Relaxed structures from a DFT study of an O vacancy holding one H in amorphous In-Ga-Zn oxide (In:Ga:Zn = 4:1:1)

They can include metastable forms and reference structures, such as a clean host or a free molecule. Learned potentials proposed many of the starting structures, and made any amorphous part.

A periodic cell (Ga12HIn48O101Zn12, charge -1), relaxed in HSE06:
174
Lattice="13.1555 0 0 0 13.1555 0 0 0 13.1555" pbc="T T T"
O 1.28 0.462 0.028
In 3.539 7.26 0.173
O 4.886 3.39 0.27
In 7.144 6.894 0.446
In 8.933 3.763 0.503
O 9.633 11.1 0.584
O 2.36 5.516 0.745
In 6.047 1.673 0.832
O 2.52 11.391 0.776
Ga 11.759 1.567 0.989
In 3.065 0.338 1.15
O 9.93 1.961 1.184
In 10.507 6.729 1.235
O 0.711 8.068 1.186
In 0.453 11.905 1.222
O 11.685 12.86 1.202
O 11.963 5.156 1.38
O 5.408 10.957 1.412
O 7.542 0.209 1.559
O 8.826 7.995 1.596
In 3.617 4.135 1.691
O 7.434 3.038 1.792
In 3.647 9.951 1.904
In 0.619 6.112 2.017
O 6.387 5.939 2.086
O 3.792 7.893 2.133
O 2.698 2.322 2.224
O 9.499 4.951 2.171
O 4.825 0.588 2.421
O 12.362 10.642 2.518
In 10.466 11.475 2.486
In 0.545 2.248 2.689
Ga 11.183 4.308 2.834
O 1.45 13.059 2.783
In 8.704 1.559 2.879
In 6.343 12.128 2.853
O 11.745 7.349 2.958
In 0.056 8.863 3.106
H 10.993 2.813 3.206
O 0.769 4.336 3.173
In 7.659 4.862 3.27
O 8.492 10.951 3.259
In 5.096 6.955 3.42
O 2.047 10.025 3.363
O 6.256 8.726 3.472
In 8.315 8.763 3.483
O 3.899 5.045 3.552
O 10.194 0.015 3.833
O 1.522 7.003 3.849
In 3.723 1.654 3.968
O 7.404 0.434 4.217
O 8.35 3.167 4.418
O 8.645 6.6 4.359
O 5.354 11.174 4.416
O 5.356 2.792 4.516
In 1.683 11.875 4.505
O 11.133 4.941 4.595
In 2.082 5.037 4.681
In 10.753 7.056 4.75
O 10.065 9.041 4.712
O 12.88 2.029 4.76
O 6.231 5.617 4.808
Zn 8.659 12.197 4.778
In 2.403 8.647 4.981
In 11.801 0.352 5.109
O 3.136 0.12 5.191
O 2.419 2.858 5.188
Ga 5.81 9.501 5.24
O 4.465 8.068 5.288
O 0.132 8.782 5.389
O 12.936 11.83 5.355
Ga 5.034 4.342 5.461
In 6.947 1.965 5.627
Zn 9.477 4.214 5.559
O 7.462 8.648 5.734
In 12.463 3.757 5.905
Ga 7.346 6.737 5.875
O 2.687 10.592 5.946
O 0.716 5.203 6.233
In 4.517 12.071 6.175
O 3.7 5.255 6.386
Zn 12.686 10.251 6.545
O 8.759 11.52 6.543
In 9.216 9.42 6.566
Ga 1.904 1.955 6.689
O 8.355 5.406 6.75
O 11.36 6.845 6.762
In 0.325 7.15 6.812
O 5.776 0.552 6.899
O 2.387 7.713 6.856
O 5.615 10.446 6.925
O 8.413 1.391 6.988
O 5.938 3.563 6.986
O 10.686 3.721 6.996
Ga 4.192 7.068 6.997
O 11.195 0.458 7.107
O 6.066 6.919 7.309
O 1.464 0.339 7.495
O 0.321 2.707 7.511
O 10.973 10.005 7.621
Zn 10.498 11.87 7.702
Zn 10.002 2.12 7.819
Ga 2.437 10.51 7.776
In 7.59 12.826 7.778
O 3.205 2.526 7.944
In 10.034 5.836 8.002
O 8.976 8.011 8.129
O 0.676 10.444 8.141
Zn 12.857 0.378 8.167
O 3.616 11.958 8.188
In 5.197 1.969 8.397
In 7.17 4.532 8.42
In 3.183 4.558 8.452
O 3.851 6.524 8.844
Zn 7.093 7.794 8.805
O 0.499 7.137 8.877
O 3.404 9.373 8.881
In 5.114 10.61 9.046
O 9.07 4.493 9.221
O 9.115 12.066 9.197
In 2.517 0.249 9.329
Ga 0.409 3.198 9.275
O 6.853 2.655 9.359
O 6.532 12.211 9.42
In 10.42 8.784 9.487
O 11.957 12.378 9.483
O 6.764 9.494 9.642
O 10.001 1.664 9.713
O 1.529 4.59 9.698
In 2.27 7.844 9.701
O 12.079 4.027 9.948
O 6.92 6.086 9.888
O 10.505 6.669 9.938
O 4.286 1.079 10.099
O 0.86 1.582 10.103
Ga 10.38 13.085 10.118
O 4.402 4.051 10.193
In 12.45 6.088 10.154
In 0.098 10.747 10.168
Ga 7.882 10.887 10.241
O 12.135 9.072 10.495
O 1.728 11.978 10.567
Zn 8.114 2.228 10.686
In 5.006 5.989 10.685
Zn 8.94 5.426 10.91
O 9.333 9.877 10.866
Zn 10.966 2.867 11.03
O 1.524 9.185 11.187
O 4.651 11.21 11.16
Zn 5.646 13.012 11.197
O 3.002 6.641 11.348
In 4.057 2.561 11.651
O 9.248 3.441 11.704
In 1.712 5.06 11.852
In 2.739 10.743 11.899
O 7.277 11.514 11.912
O 10.19 13.019 11.886
Ga 0.772 1.699 11.984
O 0.133 6.375 11.965
O 7.14 1.175 12.068
O 2.066 3.059 12.196
O 12.182 2.121 12.381
In 12.975 8.561 12.461
O 5.345 6.453 12.645
O 12.918 10.8 12.597
O 7.217 8.726 12.684
In 5.804 10.188 12.657
Zn 11.266 11.69 12.718
O 4.48 0.762 12.776
O 8.765 5.826 12.812
In 9.211 9.242 12.889
O 3.905 9.258 12.942
O 10.975 8.15 12.992
In 8.454 12.855 12.951

A periodic cell (Ga12HIn48O101Zn12, charge +1), relaxed in r2SCAN:
174
Lattice="13.1555 0 0 0 13.1555 0 0 0 13.1555" pbc="T T T"
O 1.306 0.587 0.059
In 3.657 7.24 0.096
O 4.984 3.395 0.173
In 7.16 6.882 0.438
In 9.133 3.756 0.619
O 9.659 11.137 0.625
O 2.462 5.47 0.65
H 0.947 1.113 0.804
In 6.129 1.693 0.797
O 2.501 11.385 0.756
Ga 11.846 1.557 1.124
O 12.084 5.285 1.126
In 10.45 6.719 1.083
In 3.21 0.213 1.187
O 0.642 8.172 1.215
O 11.819 12.837 1.335
O 5.347 11.05 1.363
In 0.473 11.636 1.424
O 10.111 2.056 1.485
O 7.58 0.221 1.572
In 3.772 4.128 1.637
O 8.81 8.014 1.587
O 7.514 3.053 1.804
In 0.797 6.17 1.757
In 3.666 9.924 1.925
O 6.39 5.891 2.073
O 3.755 7.84 2.09
O 2.706 2.363 2.156
O 9.711 4.96 2.257
O 4.875 0.623 2.453
O 12.257 10.482 2.6
In 10.415 11.442 2.566
O 1.526 13.043 2.776
In 0.603 2.315 2.939
Ga 11.634 4.964 2.915
In 6.361 12.101 2.859
In 8.685 1.528 2.957
O 11.66 7.029 3.063
O 0.427 4.49 3.189
In 13.09 8.691 3.201
In 7.754 4.876 3.26
O 2.005 10.069 3.319
O 8.389 10.956 3.305
In 5.092 6.942 3.397
O 6.186 8.771 3.399
O 3.814 5.055 3.501
In 8.269 8.76 3.481
O 1.477 7.036 3.756
In 3.695 1.679 3.925
O 10.115 13.126 3.884
O 7.334 0.414 4.256
O 8.326 3.155 4.442
O 8.594 6.614 4.366
O 5.211 11.182 4.362
O 5.287 2.82 4.543
In 2.01 5.097 4.636
In 1.679 11.898 4.551
O 12.501 2.104 4.683
O 11.075 4.817 4.663
O 10.062 9.049 4.703
O 6.224 5.625 4.789
O 2.062 2.776 4.942
In 10.625 7.022 4.884
In 2.385 8.676 4.931
Zn 8.581 12.192 4.856
In 11.692 0.324 5.201
O 4.437 8.063 5.247
Ga 5.759 9.517 5.199
O 3.059 0.27 5.324
O 12.9 11.829 5.341
O 0.096 8.776 5.396
Ga 5.048 4.38 5.478
In 6.9 1.974 5.642
Zn 9.452 4.088 5.645
O 7.431 8.661 5.673
Ga 7.32 6.734 5.9
O 2.693 10.61 5.917
In 12.441 3.761 5.981
O 0.722 5.217 6.249
In 4.523 12.113 6.176
O 3.646 5.273 6.297
Zn 12.652 10.267 6.548
Ga 1.923 1.796 6.558
In 9.162 9.462 6.567
O 8.742 11.559 6.62
O 8.347 5.387 6.771
O 11.352 6.823 6.83
In 0.306 7.17 6.848
O 2.364 7.76 6.829
O 5.779 0.569 6.92
O 8.466 1.458 6.936
O 5.599 10.443 6.878
O 5.909 3.593 7.011
Ga 4.168 7.106 6.974
O 10.677 3.764 7.118
O 11.163 0.475 7.207
O 6.039 6.953 7.3
O 1.394 0.256 7.481
O 0.322 2.643 7.467
O 10.957 10.008 7.626
O 3.206 2.494 7.741
Ga 2.448 10.454 7.744
Zn 10.506 11.87 7.786
Zn 10 2.141 7.906
In 7.627 12.963 7.861
In 10.023 5.782 8.063
O 8.959 7.999 8.099
O 0.686 10.373 8.124
O 3.604 11.926 8.175
Zn 12.83 0.46 8.256
In 3.173 4.524 8.321
In 5.162 1.997 8.42
In 7.2 4.454 8.448
O 3.834 6.487 8.782
Zn 7.096 7.782 8.801
O 3.442 9.335 8.845
O 0.508 7.086 8.899
In 5.139 10.597 9.011
Ga 0.378 3.24 9.198
In 2.491 0.199 9.287
O 6.955 2.492 9.294
O 9.082 4.408 9.305
O 9.119 12.141 9.264
O 6.527 12.216 9.43
In 10.388 8.787 9.478
O 11.955 12.347 9.52
O 1.587 4.538 9.634
O 6.796 9.492 9.623
In 2.281 7.83 9.678
O 10.069 1.683 9.783
O 6.972 6.062 9.867
O 0.761 1.572 10.015
O 4.483 3.959 10.037
O 12.124 4.076 10.028
O 10.427 6.667 10
O 4.242 1.052 10.077
In 0.099 10.725 10.14
In 12.395 6.186 10.233
Ga 7.89 10.906 10.224
Ga 10.418 13.096 10.206
O 12.146 9.015 10.464
In 5.03 5.938 10.59
O 1.666 12.051 10.646
Zn 8.164 2.237 10.721
O 9.362 9.935 10.862
Zn 8.946 5.397 10.961
Zn 11.009 2.892 11.089
O 1.527 9.2 11.148
O 4.648 11.215 11.127
Zn 5.66 13.001 11.177
O 3.066 6.623 11.291
In 4.088 2.536 11.608
In 1.746 5.047 11.745
O 9.291 3.404 11.799
Ga 0.741 1.767 11.855
In 2.744 10.739 11.87
O 7.294 11.495 11.916
O 0.238 6.44 11.98
O 10.264 13.092 11.989
O 7.16 1.155 12.053
O 2.085 3.038 12.112
O 12.217 2.124 12.477
In 12.972 8.609 12.456
O 5.414 6.363 12.576
In 5.799 10.195 12.637
O 7.203 8.714 12.655
O 12.947 10.801 12.67
O 4.513 0.737 12.77
Zn 11.335 11.752 12.808
O 8.847 5.831 12.861
O 3.91 9.259 12.934
In 9.187 9.301 12.882
O 10.966 8.223 12.962
In 8.467 12.828 12.954

A periodic cell (Ga12HIn48O101Zn12, charge +1), relaxed in HSE06:
174
Lattice="13.1555 0 0 0 13.1555 0 0 0 13.1555" pbc="T T T"
O 1.33 0.607 0.057
In 3.701 7.233 0.101
O 4.944 3.375 0.216
In 7.183 6.89 0.446
In 9.13 3.752 0.622
O 9.655 11.135 0.614
O 2.463 5.494 0.651
O 2.495 11.371 0.729
H 0.949 1.074 0.822
In 6.115 1.689 0.8
Ga 11.832 1.544 1.123
O 12.103 5.322 1.133
In 10.46 6.722 1.077
In 3.204 0.187 1.192
O 0.603 8.178 1.215
O 11.818 12.829 1.325
O 5.327 11.034 1.386
In 0.466 11.614 1.421
O 10.103 2.054 1.49
O 7.568 0.212 1.568
In 3.704 4.104 1.644
O 8.838 8.012 1.595
O 7.517 3.045 1.791
In 0.812 6.194 1.763
In 3.636 9.908 1.892
O 6.432 5.915 2.083
O 3.793 7.84 2.077
O 2.666 2.358 2.205
O 9.72 4.958 2.239
O 4.862 0.631 2.44
In 10.423 11.447 2.544
O 12.255 10.482 2.616
O 1.532 12.988 2.735
In 8.673 1.529 2.944
In 0.567 2.345 2.908
Ga 11.646 4.983 2.909
In 6.351 12.109 2.855
O 11.656 7.029 3.08
O 0.438 4.497 3.177
In 13.078 8.686 3.204
In 7.765 4.873 3.254
O 2.03 10.052 3.316
O 8.427 10.942 3.284
In 5.104 6.93 3.395
O 6.219 8.735 3.43
O 3.799 5.06 3.477
In 8.284 8.754 3.479
O 1.482 7.039 3.74
In 3.688 1.673 3.945
O 10.139 13.123 3.873
O 7.356 0.418 4.245
O 8.316 3.149 4.437
O 8.594 6.587 4.372
O 5.31 11.181 4.398
In 1.703 11.885 4.526
O 5.276 2.799 4.58
O 11.069 4.797 4.643
In 2.021 5.094 4.631
O 12.566 2.101 4.709
O 10.049 9.011 4.714
O 6.216 5.605 4.786
Zn 8.598 12.177 4.824
In 10.612 6.998 4.881
In 2.391 8.668 4.924
O 2.118 2.794 4.997
O 3.107 0.191 5.248
In 11.725 0.325 5.164
O 4.435 8.057 5.234
Ga 5.778 9.497 5.213
O 12.937 11.85 5.333
O 0.101 8.766 5.389
Ga 5.061 4.361 5.514
In 6.905 1.956 5.641
Zn 9.435 4.104 5.64
O 7.443 8.646 5.697
Ga 7.307 6.723 5.889
O 2.691 10.592 5.909
In 12.419 3.773 5.98
O 0.693 5.231 6.192
In 4.529 12.092 6.17
O 3.655 5.255 6.317
Zn 12.661 10.271 6.525
Ga 1.897 1.908 6.623
In 9.176 9.442 6.567
O 8.732 11.534 6.595
O 8.341 5.399 6.78
O 11.354 6.791 6.809
In 0.308 7.163 6.832
O 2.361 7.735 6.801
O 5.776 0.556 6.924
O 5.574 10.423 6.896
O 8.418 1.434 6.986
O 5.941 3.58 7.024
Ga 4.16 7.088 6.959
O 10.66 3.747 7.102
O 11.174 0.456 7.164
O 6.026 6.95 7.282
O 1.428 0.333 7.495
O 0.324 2.707 7.486
O 10.96 10.008 7.609
Ga 2.446 10.47 7.733
O 3.231 2.54 7.78
Zn 10.485 11.864 7.763
In 7.606 12.893 7.83
Zn 9.995 2.114 7.886
In 10.011 5.806 8.057
O 8.973 8.009 8.115
O 0.684 10.439 8.105
Zn 12.837 0.406 8.216
O 3.601 11.933 8.17
In 5.182 1.984 8.412
In 3.188 4.545 8.375
In 7.204 4.474 8.461
O 3.829 6.505 8.787
Zn 7.087 7.791 8.778
O 0.496 7.133 8.884
O 3.407 9.351 8.854
In 5.116 10.592 9.017
Ga 0.395 3.234 9.233
O 9.109 12.109 9.249
In 2.505 0.201 9.299
O 9.084 4.449 9.303
O 6.884 2.584 9.373
O 6.519 12.202 9.422
In 10.398 8.791 9.486
O 11.95 12.368 9.515
O 1.558 4.586 9.636
O 6.762 9.486 9.625
In 2.275 7.837 9.686
O 10.039 1.671 9.776
O 6.944 6.078 9.845
O 12.128 4.05 10.044
O 10.487 6.675 9.973
O 4.242 1.074 10.077
O 0.809 1.592 10.051
O 4.418 4.009 10.119
In 0.108 10.745 10.115
In 12.435 6.137 10.194
Ga 7.866 10.884 10.228
Ga 10.392 13.085 10.186
O 12.122 9.099 10.48
In 5.035 5.958 10.601
O 1.677 12.037 10.626
Zn 8.146 2.242 10.736
O 9.318 9.892 10.859
Zn 8.986 5.402 10.97
Zn 10.997 2.865 11.09
O 1.513 9.206 11.142
O 4.64 11.205 11.136
Zn 5.645 12.999 11.178
O 3.084 6.653 11.3
In 4.077 2.541 11.627
In 1.772 5.082 11.747
O 9.292 3.41 11.809
Ga 0.751 1.801 11.884
O 0.249 6.457 11.934
In 2.738 10.725 11.858
O 7.274 11.495 11.913
O 10.23 13.068 11.966
O 7.154 1.148 12.071
O 2.083 3.081 12.128
In 12.958 8.617 12.441
O 12.212 2.108 12.484
O 5.446 6.377 12.574
O 7.202 8.742 12.719
In 5.789 10.203 12.656
O 12.944 10.8 12.693
O 4.495 0.743 12.775
Zn 11.332 11.761 12.8
O 8.855 5.839 12.863
O 3.91 9.252 12.925
In 9.192 9.299 12.887
O 10.96 8.219 12.952
In 8.449 12.814 12.95

A periodic cell (Ga12HIn48O101Zn12, charge +1), relaxed in r2SCAN:
174
Lattice="13.1555 0 0 0 13.1555 0 0 0 13.1555" pbc="T T T"
O 1.23 0.583 0.028
Ga 11.024 1.531 0.168
O 5.066 3.394 0.201
In 3.279 7.341 0.31
In 7.014 6.829 0.549
O 9.61 11.035 0.529
In 8.958 3.887 0.584
In 6.153 1.633 0.81
O 2.304 5.451 0.81
O 2.473 11.508 0.842
O 11.521 13.076 1.025
In 3.092 0.423 1.095
In 0.356 12.104 1.129
O 11.953 5.193 1.192
O 0.806 8.069 1.19
In 10.521 6.739 1.318
O 5.463 10.969 1.335
O 7.76 0.226 1.581
In 3.884 4.261 1.624
O 8.758 7.909 1.621
O 10.529 2.507 1.822
O 7.554 2.962 1.841
In 0.557 6.046 2.04
In 3.688 10.051 1.979
O 2.941 2.373 2.199
O 9.531 5.021 2.245
O 6.324 5.777 2.17
O 3.738 7.973 2.275
O 12.32 10.732 2.337
O 4.948 0.542 2.376
In 10.41 11.541 2.403
Ga 11.386 4.091 2.614
O 1.325 0.054 2.783
In 6.428 12.064 2.829
In 8.825 1.56 3.003
O 0.156 3.906 3.018
O 11.849 7.277 2.97
In 13.15 8.957 3.049
O 8.444 10.925 3.239
In 1.107 2.127 3.271
In 7.675 4.775 3.366
O 6.256 8.706 3.401
O 1.953 10.067 3.352
O 3.913 5.08 3.533
In 5.093 6.944 3.494
In 8.308 8.788 3.468
O 1.504 6.789 3.812
O 10.165 13.105 3.776
In 4.018 1.64 3.956
O 7.381 0.368 4.229
O 5.235 11.085 4.318
O 11.132 4.636 4.433
O 5.516 2.875 4.547
O 8.382 3.105 4.513
In 1.574 11.917 4.513
O 10.099 8.831 4.618
O 8.785 6.175 4.738
In 2.215 5.064 4.819
In 10.835 6.829 4.759
Zn 8.682 12.179 4.779
O 6.272 5.633 4.929
In 2.382 8.613 4.898
H 10.933 2.087 4.999
O 2.477 2.874 4.989
O 3.098 0.165 5.105
O 0.244 1.664 5.137
In 11.711 0.392 5.204
Ga 5.852 9.484 5.217
O 4.476 8.126 5.34
O 0.121 8.723 5.31
O 12.793 11.764 5.263
Ga 5.168 4.328 5.633
Zn 9.427 4.32 5.605
O 7.49 8.525 5.632
In 7.01 1.893 5.692
In 12.361 3.549 5.819
O 2.652 10.597 5.905
O 0.615 5.064 6.113
Ga 7.41 6.639 6.1
In 4.449 12.036 6.1
O 3.751 5.207 6.436
Ga 1.76 1.861 6.525
In 9.273 9.318 6.475
Zn 12.684 10.206 6.487
O 8.857 11.404 6.477
O 2.338 7.517 6.676
O 5.698 0.507 6.83
O 11.318 6.618 6.821
In 0.271 7.029 6.762
O 5.852 10.616 6.894
O 8.369 1.112 7.015
O 10.574 3.598 7.05
O 6.014 3.504 7.111
Ga 4.166 7.098 7.055
O 8.356 5.356 7.207
O 11.213 0.345 7.252
O 6.027 6.969 7.387
O 1.389 0.264 7.469
O 0.247 2.697 7.505
O 11.025 9.914 7.581
In 7.428 12.494 7.63
Zn 9.961 1.87 7.715
Ga 2.384 10.521 7.737
Zn 10.5 11.764 7.734
O 3.159 2.455 7.807
O 0.639 10.363 8.119
O 3.591 11.928 8.147
O 8.767 8.311 8.193
Zn 12.848 0.422 8.347
In 10.26 5.313 8.258
In 5.19 1.883 8.372
In 3.192 4.476 8.48
In 7.187 4.402 8.716
O 3.424 9.266 8.659
O 0.547 7.104 8.815
O 3.81 6.5 8.88
Zn 7.002 7.834 8.855
In 5.044 10.595 9.053
Ga 0.298 3.324 9.208
O 9.079 11.981 9.201
In 2.476 0.284 9.261
In 10.34 8.836 9.425
O 6.486 12.156 9.428
O 6.826 2.514 9.499
O 11.916 12.287 9.586
O 9.978 1.638 9.685
O 11.938 4.331 9.688
O 1.538 4.553 9.732
In 2.272 7.845 9.701
O 9.084 4.243 9.826
O 6.597 9.438 9.833
O 10.305 6.705 9.9
O 0.72 1.638 10.01
O 6.905 6.126 10.013
O 4.244 1.062 10.077
In 0.073 10.667 10.149
Ga 10.325 13.049 10.111
O 4.488 4.075 10.171
In 12.354 6.479 10.211
Ga 7.835 10.82 10.228
O 12.124 8.853 10.457
O 1.675 12.015 10.532
Zn 8.204 2.086 10.739
Zn 10.774 3.155 10.768
In 4.93 6.038 10.803
Zn 8.738 5.848 10.896
O 9.339 9.894 10.913
O 1.504 9.228 11.154
O 4.562 11.198 11.152
Zn 5.587 12.976 11.171
O 2.925 6.681 11.409
In 4.124 2.573 11.618
Ga 0.756 1.765 11.901
In 1.649 5.047 11.863
In 2.658 10.834 11.95
O 7.21 11.386 11.903
O 10.188 13.094 11.934
O 7.104 1.051 12.039
O 0.111 6.421 12.004
O 2.117 3.048 12.148
O 12.192 2.35 12.171
O 9.587 2.563 12.33
In 12.98 8.582 12.526
O 12.893 10.818 12.523
In 5.722 10.062 12.581
Zn 11.201 11.596 12.645
O 7.156 8.588 12.657
O 4.503 0.772 12.751
O 8.617 5.737 12.793
O 5.145 6.434 12.832
In 9.137 9.153 12.886
In 8.366 12.7 12.904
O 10.963 8.161 13.046
O 3.778 9.304 13.014

A periodic cell (Ga12HIn48O101Zn12, charge +1), relaxed in HSE06:
174
Lattice="13.1555 0 0 0 13.1555 0 0 0 13.1555" pbc="T T T"
O 1.24 0.587 0.043
Ga 11.028 1.558 0.183
O 5.005 3.378 0.224
In 3.452 7.274 0.228
In 7.069 6.848 0.529
O 9.602 11.056 0.532
In 8.963 3.909 0.577
In 6.146 1.646 0.805
O 2.308 5.485 0.783
O 2.452 11.486 0.808
O 11.525 13.098 1.029
In 3.103 0.385 1.079
In 0.349 12.108 1.13
O 12.009 5.26 1.248
O 0.686 8.131 1.246
In 10.562 6.784 1.373
O 5.394 10.951 1.372
O 7.74 0.22 1.577
In 3.749 4.169 1.614
O 8.795 7.933 1.64
O 10.53 2.526 1.821
O 7.566 2.963 1.808
In 3.612 9.99 1.918
In 0.596 6.13 2.039
O 2.897 2.304 2.214
O 9.556 5.04 2.213
O 6.395 5.834 2.158
O 3.772 7.922 2.18
O 4.943 0.546 2.352
O 12.289 10.77 2.354
In 10.386 11.572 2.405
Ga 11.422 4.103 2.614
O 1.308 0.014 2.802
In 6.405 12.064 2.826
In 8.81 1.569 2.995
O 0.159 3.843 3.016
O 11.819 7.323 3.038
In 13.094 9.008 3.081
O 8.444 10.933 3.239
In 1.076 2.068 3.296
In 7.709 4.804 3.342
O 6.247 8.675 3.417
O 1.959 10.04 3.355
O 3.906 5.039 3.476
In 5.087 6.912 3.453
In 8.286 8.805 3.47
O 1.549 6.768 3.811
O 10.149 13.112 3.785
In 4.001 1.595 3.956
O 7.38 0.396 4.213
O 11.139 4.643 4.426
O 5.363 11.105 4.386
O 8.357 3.12 4.485
In 1.595 11.891 4.527
O 5.47 2.827 4.585
O 8.786 6.163 4.727
O 10.046 8.841 4.66
In 2.231 5.023 4.783
In 10.806 6.85 4.794
Zn 8.644 12.183 4.786
O 6.27 5.603 4.901
In 2.356 8.599 4.915
H 10.903 2.072 5.019
O 2.462 2.831 4.984
O 3.164 0.078 5.071
In 11.705 0.389 5.211
O 0.218 1.674 5.17
Ga 5.814 9.427 5.228
O 4.432 8.053 5.271
O 0.122 8.717 5.318
O 12.811 11.778 5.269
Ga 5.178 4.311 5.632
Zn 9.442 4.296 5.583
O 7.476 8.507 5.635
In 7.005 1.891 5.675
In 12.378 3.573 5.804
O 2.632 10.569 5.914
O 0.634 5.077 6.063
Ga 7.402 6.619 6.071
In 4.498 11.997 6.132
O 3.744 5.188 6.405
In 9.206 9.371 6.486
Zn 12.673 10.209 6.493
O 8.773 11.456 6.522
Ga 1.742 1.914 6.566
O 2.34 7.542 6.711
O 11.347 6.606 6.819
In 0.292 7.007 6.766
O 5.751 0.486 6.878
O 5.655 10.406 6.917
O 8.406 1.223 7.01
O 10.613 3.628 7.039
Ga 4.16 7.055 7.007
O 6.024 3.502 7.108
O 8.373 5.355 7.185
O 11.228 0.331 7.262
O 6.012 6.958 7.344
O 1.412 0.314 7.5
O 0.274 2.769 7.511
O 10.988 9.934 7.568
Zn 10.034 1.902 7.721
Ga 2.378 10.511 7.745
O 3.187 2.498 7.782
Zn 10.477 11.772 7.756
In 7.531 12.677 7.76
O 0.624 10.423 8.121
In 10.272 5.327 8.237
O 8.763 8.338 8.191
O 3.588 11.919 8.154
Zn 12.864 0.361 8.355
In 5.179 1.906 8.369
In 3.194 4.478 8.481
In 7.237 4.364 8.677
O 0.541 7.1 8.822
Zn 6.992 7.832 8.809
O 3.354 9.299 8.764
O 3.815 6.484 8.854
In 5.039 10.555 9.039
Ga 0.312 3.328 9.232
O 9.086 12.021 9.247
In 2.487 0.247 9.283
In 10.327 8.845 9.419
O 6.491 12.11 9.417
O 6.858 2.481 9.46
O 11.921 12.284 9.619
O 10.007 1.648 9.69
O 11.962 4.345 9.709
O 1.561 4.552 9.743
In 2.264 7.818 9.713
O 9.107 4.244 9.79
O 6.581 9.412 9.842
O 6.922 6.092 9.939
O 10.314 6.712 9.869
O 0.744 1.649 10.036
O 4.236 1.073 10.065
Ga 10.351 13.073 10.141
O 4.499 4.041 10.154
In 12.343 6.499 10.215
In 0.072 10.652 10.155
Ga 7.806 10.796 10.243
O 12.101 8.867 10.451
O 1.668 11.996 10.542
In 4.967 6.004 10.723
Zn 8.214 2.105 10.752
Zn 10.794 3.167 10.773
Zn 8.735 5.842 10.86
O 9.312 9.879 10.909
O 1.475 9.206 11.172
O 4.564 11.193 11.157
Zn 5.577 12.971 11.168
O 2.971 6.647 11.38
In 4.104 2.572 11.618
Ga 0.766 1.778 11.924
In 1.644 5.067 11.854
In 2.661 10.797 11.919
O 7.193 11.411 11.907
O 7.104 1.07 12.049
O 0.129 6.449 11.983
O 10.172 13.122 11.954
O 12.205 2.357 12.191
O 2.117 3.075 12.168
O 9.601 2.596 12.33
In 12.964 8.599 12.539
O 12.873 10.825 12.534
In 5.718 10.095 12.614
O 4.497 0.778 12.74
O 5.263 6.432 12.716
O 7.169 8.654 12.735
Zn 11.198 11.633 12.669
O 8.6 5.723 12.753
In 9.157 9.172 12.898
In 8.354 12.715 12.903
O 10.953 8.15 13.039
O 3.785 9.278 12.973
